Relaxed structures from a DFT study of the gas-phase ligand exchange WCl6 + Al(C2H5)3 → W(C2H5)Cl5 + Al(C2H5)2Cl

They can include metastable forms and fragments. Learned potentials proposed many of the starting structures.

A free molecule (2 C, 5 Cl, 5 H and 1 W atoms, singlet), relaxed in ωB97X-D3(BJ):
13
pbc="F F F"
W 1.247 -0.509 0.415
C -0.829 -0.123 0.153
H -0.977 -1.188 -0.158
H -1.258 -0.006 1.154
C -1.455 0.856 -0.815
H -1.193 0.639 -1.859
H -1.122 1.878 -0.577
H -2.552 0.83 -0.718
Cl 3.443 0.028 0.663
Cl 1.048 1.724 1.107
Cl 1.628 -2.724 -0.041
Cl 0.714 -1.235 2.498
Cl 1.305 -0.171 -1.823

The products' complex (1 Al, 6 C, 6 Cl, 15 H and 1 W atoms, singlet), relaxed in ωB97X-D3(BJ):
29
pbc="F F F"
W 0.869 2.715 0.034
Cl -0.341 0.829 1.075
Cl -0.982 3.347 -1.102
Cl 2.081 -1.666 0.437
Cl 2.843 1.856 0.631
Cl 1.882 4.637 -0.61
Cl 0.222 3.521 2.039
Al -0.071 -1.539 0.557
C -0.82 -2.193 2.239
H -1.854 -1.814 2.343
H -0.926 -3.291 2.146
C 0.001 -1.854 3.491
H 0.094 -0.764 3.63
H -0.445 -2.262 4.415
H 1.026 -2.251 3.416
C 0.884 1.15 -1.419
H -0.121 0.858 -1.733
H 1.43 0.272 -1.059
C 1.655 1.876 -2.532
H 1.773 1.135 -3.342
H 1.12 2.738 -2.954
H 2.67 2.182 -2.24
C -1.007 -1.759 -1.151
H -1.203 -2.845 -1.249
H -0.352 -1.514 -2.006
C -2.338 -0.997 -1.251
H -3.008 -1.242 -0.41
H -2.19 0.096 -1.217
H -2.891 -1.219 -2.18
